Relaxed crystal structures

CuTi2SbO6 (Cmmm), relaxed in r2SCAN+rVV10:
{"group": "Cmmm", "cell": {"a": 7.193, "b": 10.42, "c": 2.982}, "sites": [["Cu", "2a", 0, 0, 0], ["Ti", "4f", 0.25, 0.25, 0.5], ["Sb", "2b", 0.5, 0, 0], ["O", "4j", 0, 0.3053, 0.5], ["O", "8p", 0.2067, 0.1261, 0]]}

CuTi2SbO6 (R3), relaxed in r2SCAN+rVV10:
{"group": "R3", "cell": {"a": 5.341, "c": 13.542}, "sites": [["Ti", "3a", 0, 0, 0], ["Ti", "3a", 0, 0, 0.508], ["Sb", "3a", 0, 0, 0.2845], ["Cu", "3a", 0, 0, 0.7595], ["O", "9b", 0.0742, 0.3566, 0.0631], ["O", "9b", 0.6608, 0.9024, 0.5727]]}

CuTi2SbO6 (P-1), relaxed in r2SCAN+rVV10:
{"group": "P-1", "cell": {"a": 5.097, "b": 5.099, "c": 12.016, "alpha": 106.75, "beta": 84.03, "gamma": 119.56}, "sites": [["Cu", "2i", 0.7471, 0.8045, 0.0468], ["Ti", "2i", 0.1349, 0.6219, 0.2037], ["Ti", "2i", 0.473, 0.2848, 0.2036], ["Sb", "2i", 0.8222, 0.0861, 0.3892], ["O", "2i", 0.4326, -0.1064, 0.1245], ["O", "2i", 0.7937, 0.534, 0.1249], ["O", "2i", 0.1608, 0.2583, 0.1185], ["O", "2i", 0.156, 0.0305, 0.3074], ["O", "2i", 0.8163, 0.3686, 0.3072], ["O", "2i", 0.4718, 0.6859, 0.309]]}

CuTi2SbO6 (P-3), relaxed in r2SCAN+rVV10:
{"group": "P-3", "cell": {"a": 5.095, "c": 11.321}, "sites": [["Cu", "2d", "1/3", "2/3", 0.0458], ["Sb", "2d", "1/3", "2/3", 0.3874], ["Ti", "2c", 0, 0, 0.1916], ["Ti", "2d", "2/3", "1/3", 0.2045], ["O", "6g", 0.9641, 0.6601, 0.1137], ["O", "6g", 0.6751, 0.6698, 0.3039]]}

CuTi2SbO6 (P31m), relaxed in r2SCAN+rVV10:
{"group": "P31m", "cell": {"a": 5.098, "c": 6.21}, "sites": [["Cu", "1a", 0, 0, 0], ["Ti", "2b", "1/3", "2/3", 0.2642], ["Sb", "1a", 0, 0, 0.6077], ["O", "3c", 0.3406, 0, 0.4575], ["O", "3c", 0.6357, 0, 0.1152]]}

CuTi2SbO6 (P21/c), relaxed in r2SCAN+rVV10:
{"group": "P2_1/c", "cell": {"a": 35.484, "b": 4.595, "c": 5.489, "beta": 89.21}, "sites": [["Ti", "4e", 0.0343, -0.0017, 0.1741], ["Ti", "4e", 0.1025, 0.0022, 0.8133], ["Ti", "4e", 0.171, -0.0045, 0.1561], ["Ti", "4e", 0.2384, 0.0045, 0.8052], ["Sb", "4e", 0.313, 0.0068, 0.1293], ["Sb", "4e", 0.3976, 0.9675, 0.7399], ["Cu", "4e", 0.4783, 0.698, 0.4671], ["Cu", "4e", 0.4667, 0.3049, 0.7921], ["O", "4e", 0.0111, 0.7279, 0.3816], ["O", "4e", 0.0574, 0.2714, 0.3769], ["O", "4e", 0.0797, 0.7281, 0.6098], ["O", "4e", 0.1261, 0.2712, 0.6056], ["O", "4e", 0.1485, 0.7264, 0.3662], ["O", "4e", 0.195, 0.268, 0.3628], ["O", "4e", 0.2182, 0.7281, 0.5902], ["O", "4e", 0.2645, 0.2792, 0.5988], ["O", "4e", 0.2894, 0.7146, 0.3513], ["O", "4e", 0.3353, 0.2743, 0.8899], ["O", "4e", 0.3621, 0.8131, 0.0757], ["O", "4e", 0.426, 0.8496, 0.4147]]}

CuTi2SbO6 (P-1), relaxed in r2SCAN+rVV10:
{"group": "P-1", "cell": {"a": 18.516, "b": 4.589, "c": 5.516, "alpha": 90.44, "beta": 86.87, "gamma": 91.42}, "sites": [["Ti", "2i", 0.0676, -0.0015, 0.8139], ["Ti", "2i", 0.065, 0.5179, 0.3128], ["Ti", "2i", 0.1947, 0.0342, 0.1504], ["Ti", "2i", 0.1969, 0.5033, 0.6364], ["Sb", "2i", 0.3382, 1.0326, 0.7679], ["Sb", "2i", 0.3508, 0.5528, 0.2416], ["Cu", "1d", 0.5, 0, 0], ["Cu", "1f", 0.5, 0, 0.5], ["Cu", "2i", 0.4822, 0.5119, 0.7678], ["O", "2i", 0.0214, 0.7297, 0.6136], ["O", "2i", 0.0219, 0.7753, 0.1133], ["O", "2i", 0.1092, 0.2829, 0.6044], ["O", "2i", 0.1089, 0.2418, 0.1006], ["O", "2i", 0.1538, 0.7404, 0.3543], ["O", "2i", 0.1548, 0.7903, 0.8493], ["O", "2i", 0.237, 0.2805, 0.3587], ["O", "2i", 0.2409, 0.2626, 0.8519], ["O", "2i", 0.2904, 0.8461, 0.0713], ["O", "2i", 0.2964, 0.719, 0.5613], ["O", "2i", 0.4171, 0.7648, 0.933], ["O", "2i", 0.4423, 0.6911, 0.4069]]}

CuTi2SbO6 (P1), relaxed in r2SCAN+rVV10:
{"group": "P1", "cell": {"a": 35.912, "b": 4.592, "c": 5.482, "alpha": 89.96, "beta": 90.27, "gamma": 86.42}, "sites": [["Cu", "1a", 0.0196, 0.295, 0.532], ["Cu", "1a", 0.02, 0.2023, 0.0309], ["Cu", "1a", 0.0377, 0.6833, 0.2122], ["Cu", "1a", 0.0375, 0.7921, 0.7148], ["Cu", "1a", 0.9809, 0.7285, 0.464], ["Cu", "1a", 0.9808, 0.8099, 0.9659], ["Cu", "1a", 0.9631, 0.329, 0.7833], ["Cu", "1a", 0.9631, 0.2294, 0.2809], ["Sb", "1a", 0.1015, 0.9874, 0.2637], ["Sb", "1a", 0.1024, 0.428, 0.7535], ["Sb", "1a", 0.1807, 0.9015, 0.9417], ["Sb", "1a", 0.2645, 0.8455, 0.5988], ["Sb", "1a", 0.2631, 0.4002, 0.1154], ["Sb", "1a", 0.3456, 0.3299, 0.7379], ["Sb", "1a", 0.8987, 0.0292, 0.7436], ["Sb", "1a", 0.8987, 0.5939, 0.2437], ["Ti", "1a", 0.183, 0.4053, 0.4398], ["Ti", "1a", 0.3435, 0.8521, 0.2346], ["Ti", "1a", 0.4156, 0.2933, 0.0798], ["Ti", "1a", 0.4155, 0.795, 0.568], ["Ti", "1a", 0.4828, 0.2661, 0.719], ["Ti", "1a", 0.4836, 0.7658, 0.2193], ["Ti", "1a", 0.5511, 0.2339, 0.076], ["Ti", "1a", 0.5509, 0.7321, 0.5777], ["Ti", "1a", 0.619, 0.1964, 0.7239], ["Ti", "1a", 0.6189, 0.7007, 0.2241], ["Ti", "1a", 0.6866, 0.1705, 0.0831], ["Ti", "1a", 0.6866, 0.6615, 0.5829], ["Ti", "1a", 0.7549, 0.1231, 0.7335], ["Ti", "1a", 0.7549, 0.6415, 0.2335], ["Ti", "1a", 0.8217, 0.1193, 0.0954], ["Ti", "1a", 0.8216, 0.5804, 0.5956], ["O", "1a", 0.0681, 0.1135, 0.6059], ["O", "1a", 0.0687, 0.3328, 0.1057], ["O", "1a", 0.1289, 0.112, 0.9458], ["O", "1a", 0.1297, 0.2673, 0.4482], ["O", "1a", 0.1581, 0.7273, 0.2284], ["O", "1a", 0.1585, 0.6159, 0.7261], ["O", "1a", 0.1978, 0.1044, 0.6569], ["O", "1a", 0.1974, 0.206, 0.1588], ["O", "1a", 0.2322, 0.7123, 0.9318], ["O", "1a", 0.2315, 0.5629, 0.4309], ["O", "1a", 0.2961, 0.6759, 0.2867], ["O", "1a", 0.2957, 0.5374, 0.7854], ["O", "1a", 0.3253, 0.1144, 0.4734], ["O", "1a", 0.3258, 0.0603, 0.9741], ["O", "1a", 0.3684, 0.5306, 1.0204], ["O", "1a", 0.3687, 0.605, 0.5192], ["O", "1a", 0.3928, 0.0281, 0.2725], ["O", "1a", 0.3937, 0.086, 0.7707], ["O", "1a", 0.4383, 0.5568, 0.2806], ["O", "1a", 0.4381, 0.5184, 0.7793], ["O", "1a", 0.4604, 1.0056, 0.5121], ["O", "1a", 0.4602, 0.0472, 1.0128], ["O", "1a", 0.5061, 0.5261, 0.5146], ["O", "1a", 0.5061, 0.4823, 1.0147], ["O", "1a", 0.5281, 0.9713, 0.2802], ["O", "1a", 0.5279, 0.0155, 0.7804], ["O", "1a", 0.574, 0.4928, 0.2824], ["O", "1a", 0.574, 0.4488, 0.7827], ["O", "1a", 0.5958, 0.9383, 0.5176], ["O", "1a", 0.5958, 0.982, 1.0174], ["O", "1a", 0.6417, 0.459, 0.5192], ["O", "1a", 0.6417, 0.4166, 0.0192], ["O", "1a", 0.6637, 0.9061, 0.2857], ["O", "1a", 0.6637, 0.948, 0.7857], ["O", "1a", 0.7096, 0.428, 0.288], ["O", "1a", 0.7096, 0.3812, 0.7879], ["O", "1a", 0.7316, 0.8704, 0.5242], ["O", "1a", 0.7316, 0.9172, 0.0243], ["O", "1a", 0.7771, 0.3889, 0.5264], ["O", "1a", 0.7772, 0.3544, 0.0264], ["O", "1a", 0.7998, 0.8392, 0.2925], ["O", "1a", 0.7998, 0.8818, 0.7925], ["O", "1a", 0.8453, 0.3183, 0.8054], ["O", "1a", 0.8452, 0.3583, 0.3054], ["O", "1a", 0.8695, 0.88, 0.0401], ["O", "1a", 0.8695, 0.7729, 0.5398], ["O", "1a", 0.9321, 0.9104, 0.3908], ["O", "1a", 0.932, 0.6793, 0.8907]]}

CuTi2SbO6 (Amm2), relaxed in r2SCAN+rVV10:
{"group": "Amm2", "cell": {"a": 3.004, "b": 10.541, "c": 7.252}, "sites": [["Cu", "2a", 0, 0, 0], ["Ti", "4e", 0.5, 0.2341, 0.249], ["Sb", "2a", 0, 0, 0.5664], ["O", "4d", 0, 0.125, 0.7895], ["O", "4d", 0, 0.1287, 0.1924], ["O", "4e", 0.5, 0.1989, 0.4956]]}

CuTi2SbO6 (Cm), relaxed in r2SCAN+rVV10:
{"group": "Cm", "cell": {"a": 9.827, "b": 3.862, "c": 7.088, "beta": 75.8}, "sites": [["Ti", "2a", 0.665, 0, 0.34], ["Ti", "2a", 0.9276, 0, 0.5195], ["Sb", "2a", 0.0344, 0, -0.002], ["Cu", "2a", 0.7196, 0, 0.8386], ["O", "2a", 0.8652, 0, 0.2148], ["O", "2a", 0.5943, 0, 0.0995], ["O", "2a", 0.1248, 0, 0.3471], ["O", "2a", 0.7316, 0, 0.5683], ["O", "2a", 0.9269, 0, 0.7834], ["O", "2a", 0.4642, 0, 0.4892]]}

CuTi2SbO6 (P-1), relaxed in r2SCAN+rVV10:
{"group": "P-1", "cell": {"a": 36.224, "b": 4.635, "c": 5.442, "alpha": 90.06, "beta": 91.12, "gamma": 92.48}, "sites": [["Sb", "2i", 0.0353, 0.0106, 0.1669], ["Ti", "2i", 0.037, 0.4888, 0.6656], ["Sb", "2i", 0.1168, 1.0071, 0.7728], ["Sb", "2i", 0.1146, 0.5662, 0.2931], ["Ti", "2i", 0.1946, 0.0835, 0.4118], ["Sb", "2i", 0.1966, 0.5605, 0.916], ["Ti", "2i", 0.2655, 0.5863, 0.2688], ["Ti", "2i", 0.2655, 0.0797, 0.7569], ["Ti", "2i", 0.3324, 0.5997, 0.9201], ["Ti", "2i", 0.3333, 0.1212, 0.4175], ["Ti", "2i", 0.3995, 0.6553, 0.2674], ["Ti", "2i", 0.3981, 0.1103, 0.7702], ["Cu", "2i", 0.4728, 0.8308, 0.5132], ["Cu", "2i", 0.4724, 0.8214, 0.9997], ["Cu", "2i", 0.4729, 0.3197, 0.2341], ["Cu", "2i", 0.4769, 0.3309, 0.7361], ["O", "2i", 0.0143, 0.6893, 0.3583], ["O", "2i", 0.0152, 0.8201, 0.8553], ["O", "2i", 0.0523, 0.3244, 0.95], ["O", "2i", 0.0544, 0.2154, 0.4512], ["O", "2i", 0.085, 0.8592, 0.1108], ["O", "2i", 0.0847, 0.6926, 0.6089], ["O", "2i", 0.1479, 0.867, 0.4642], ["O", "2i", 0.1477, 0.729, 0.9626], ["O", "2i", 0.1762, 0.3311, 0.6478], ["O", "2i", 0.177, 0.2728, 0.148], ["O", "2i", 0.219, 0.7786, 0.2035], ["O", "2i", 0.2193, 0.8573, 0.7022], ["O", "2i", 0.2432, 0.2984, 0.4562], ["O", "2i", 0.2442, 0.3586, 0.954], ["O", "2i", 0.2881, 0.8663, 0.4702], ["O", "2i", 0.2879, 0.8256, 0.9697], ["O", "2i", 0.3104, 0.3325, 0.7016], ["O", "2i", 0.3101, 0.3735, 0.2023], ["O", "2i", 0.3541, 0.897, 0.7209], ["O", "2i", 0.3544, 0.8387, 0.2205], ["O", "2i", 0.3792, 0.3362, 0.4665], ["O", "2i", 0.3788, 0.4156, 0.9657], ["O", "2i", 0.4199, 0.8654, 0.5209], ["O", "2i", 0.4207, 0.9197, 0.0221]]}

CuTi2SbO6 (P31m), relaxed in r2SCAN:
{"group": "P31m", "cell": {"a": 5.108, "c": 6.256}, "sites": [["Cu", "1a", 0, 0, 0], ["Ti", "2b", "1/3", "2/3", 0.2663], ["Sb", "1a", 0, 0, 0.6078], ["O", "3c", 0.3401, 0, 0.4586], ["O", "3c", 0.636, 0, 0.119]]}

CuTi2SbO6 (Pbca), relaxed in r2SCAN+rVV10:
{"group": "Pbca", "cell": {"a": 5.154, "b": 32.846, "c": 5.41}, "sites": [["Cu", "8c", 0.0642, 0.0211, 0.2217], ["Ti", "8c", 0.0822, 0.7162, 0.9067], ["Ti", "8c", 0.1435, 0.1435, 0.0873], ["Sb", "8c", 0.1294, 0.0691, 0.5624], ["O", "8c", 0.0279, 0.5376, 0.6414], ["O", "8c", 0.0379, 0.6765, 0.1472], ["O", "8c", 0.0947, 0.1833, 0.8504], ["O", "8c", 0.177, 0.6144, 0.3679], ["O", "8c", 0.2073, 0.6034, 0.8585], ["O", "8c", 0.2428, 0.2447, 0.6108]]}
